Relaxed structures: Pm-3m ScAl3(100) on P63/mmc Co(10-10)

3 cells of ScAl3(100) on 5 of Co(10-10), with [010] along [0001]; the film is strained by +0.8% and −1.9% in the plane and +0.6% along its normal. The learned potential PET-MAD placed the film on the substrate, for up to three pairs of terminations. DFT then relaxed up to 6 Å on each side of the interface, with the rest of the substrate held and the rest of the film rigid, and the same atoms of each slab alone.

The strained slab of Pm-3m ScAl3(100) alone (27 Al and 9 Sc atoms), relaxed in r2SCAN+rVV10:
36
Lattice="0 4.0027 0 -12.3313 0 0 0 0 24" pbc="T T F"
Al -9.963 0.932 6.851
Al -5.852 0.932 6.851
Al -1.742 0.932 6.851
Al -12.018 2.933 6.851
Al -7.907 2.933 6.851
Al -3.797 2.933 6.851
Sc -12.018 0.932 8.942
Sc -7.907 0.932 8.942
Sc -3.797 0.932 8.942
Al -9.963 2.933 8.883
Al -5.852 2.933 8.883
Al -1.742 2.933 8.883
Al -9.963 0.932 10.996
Al -5.852 0.932 10.996
Al -1.742 0.932 10.996
Al -12.018 2.933 10.987
Al -7.907 2.933 10.987
Al -3.797 2.933 10.987
Sc -12.018 0.931 13.042
Sc -7.907 0.931 13.042
Sc -3.797 0.931 13.042
Al -9.962 2.934 13.045
Al -5.851 2.934 13.045
Al -1.741 2.934 13.045
Al -9.961 0.936 15.119
Al -5.85 0.936 15.119
Al -1.74 0.936 15.119
Al -12.017 2.935 15.119
Al -7.907 2.935 15.119
Al -3.796 2.935 15.119
Sc -12.018 0.933 17.137
Sc -7.908 0.933 17.137
Sc -3.797 0.933 17.137
Al -9.963 2.936 17.158
Al -5.853 2.936 17.158
Al -1.742 2.936 17.158

The interface (27 Al, 60 Co and 9 Sc atoms), relaxed in r2SCAN+rVV10:
96
Lattice="0 4.0027 0 -12.3313 0 0 0 0 38.4" pbc="T T F"
Co -11.098 3.002 7.394
Co -8.632 3.002 7.394
Co -6.166 3.002 7.394
Co -3.699 3.002 7.394
Co -1.233 3.002 7.394
Co -9.865 1.001 8.105
Co -7.399 1.001 8.105
Co -4.933 1.001 8.105
Co -2.466 1.001 8.105
Co 0 1.001 8.105
Co -9.865 3.002 9.529
Co -7.399 3.002 9.529
Co -4.933 3.002 9.529
Co -2.466 3.002 9.529
Co 0 3.002 9.529
Co -11.098 1.001 10.241
Co -8.632 1.001 10.241
Co -6.166 1.001 10.241
Co -3.699 1.001 10.241
Co -1.233 1.001 10.241
Co -11.098 3.002 11.665
Co -8.632 3.002 11.665
Co -6.166 3.002 11.665
Co -3.699 3.002 11.665
Co -1.233 3.002 11.665
Co -9.865 1.001 12.377
Co -7.399 1.001 12.377
Co -4.933 1.001 12.377
Co -2.466 1.001 12.377
Co 0 1.001 12.377
Co -9.861 3.001 13.789
Co -7.403 3.001 13.789
Co -4.929 3.001 13.79
Co -2.471 3.001 13.789
Co -0.001 3.001 13.8
Co -11.088 1 14.501
Co -8.632 1 14.504
Co -6.166 1 14.514
Co -3.7 1 14.504
Co -1.244 1 14.5
Co -11.068 3.001 15.937
Co -8.641 3.001 15.939
Co -6.167 3.001 15.918
Co -3.691 3.001 15.939
Co -1.265 3.001 15.938
Co -9.852 1 16.63
Co -7.408 1 16.619
Co -4.925 1 16.617
Co -2.479 1 16.63
Co -0.001 0.999 16.56
Co -7.364 3.001 18.018
Co -4.968 3.001 18.015
Co 0 3.001 17.954
Co -9.88 3.002 18.14
Co -2.454 3.002 18.142
Co -11.135 1 18.66
Co -6.166 1 18.711
Co -1.199 1 18.663
Co -8.639 1.001 18.788
Co -3.695 1.002 18.785
Sc -0.013 3.008 20.544
Sc -8.149 3.007 20.613
Sc -4.211 3.007 20.61
Al -10.2 1.006 20.841
Al -2.155 1.006 20.839
Al -6.181 1.006 21.033
Al -0.015 1.007 22.732
Al -10.279 3.008 22.738
Al -2.08 3.008 22.737
Al -8.257 1.006 22.81
Al -4.102 1.006 22.808
Al -6.18 3.008 22.827
Al -10.297 1.007 24.833
Al -2.063 1.007 24.832
Sc -0.014 3.008 24.828
Al -6.18 1.007 24.869
Sc -8.243 3.008 24.868
Sc -4.117 3.008 24.867
Al -8.237 1.006 26.908
Al -4.127 1.006 26.908
Al -0.016 1.006 26.908
Al -10.289 3.009 26.908
Al -6.179 3.009 26.908
Al -2.069 3.009 26.908
Sc -8.237 3.008 28.942
Sc -4.127 3.008 28.942
Sc -0.017 3.008 28.942
Al -10.292 1.008 29.001
Al -6.181 1.008 29.001
Al -2.071 1.008 29.001
Al -8.234 1.005 31.06
Al -4.124 1.005 31.06
Al -0.013 1.005 31.06
Al -10.292 3.01 31.052
Al -6.182 3.01 31.052
Al -2.071 3.01 31.052

The strained slab of Pm-3m ScAl3(100) alone (27 Al and 9 Sc atoms), relaxed in r2SCAN+rVV10:
36
Lattice="0 4.0027 0 -12.3313 0 0 0 0 24" pbc="T T F"
Sc -8.234 3.011 6.813
Sc -4.123 3.011 6.813
Sc -0.013 3.011 6.813
Al -10.289 1.01 6.937
Al -6.179 1.01 6.937
Al -2.068 1.01 6.937
Al -8.234 1.01 8.874
Al -4.123 1.01 8.874
Al -0.013 1.01 8.874
Al -10.289 3.011 8.877
Al -6.178 3.011 8.878
Al -2.068 3.011 8.878
Sc -8.234 3.011 10.945
Sc -4.123 3.011 10.945
Sc -0.013 3.011 10.945
Al -10.289 1.01 10.958
Al -6.178 1.01 10.958
Al -2.068 1.01 10.958
Al -8.235 1.008 13.006
Al -4.125 1.008 13.006
Al -0.014 1.008 13.006
Al -10.288 3.012 13.006
Al -6.177 3.012 13.006
Al -2.067 3.012 13.006
Sc -8.236 3.01 15.04
Sc -4.125 3.01 15.04
Sc -0.015 3.01 15.04
Al -10.29 1.01 15.099
Al -6.179 1.01 15.099
Al -2.069 1.01 15.099
Al -8.232 1.007 17.158
Al -4.122 1.007 17.158
Al -0.011 1.007 17.158
Al -10.29 3.012 17.15
Al -6.18 3.012 17.15
Al -2.069 3.012 17.15
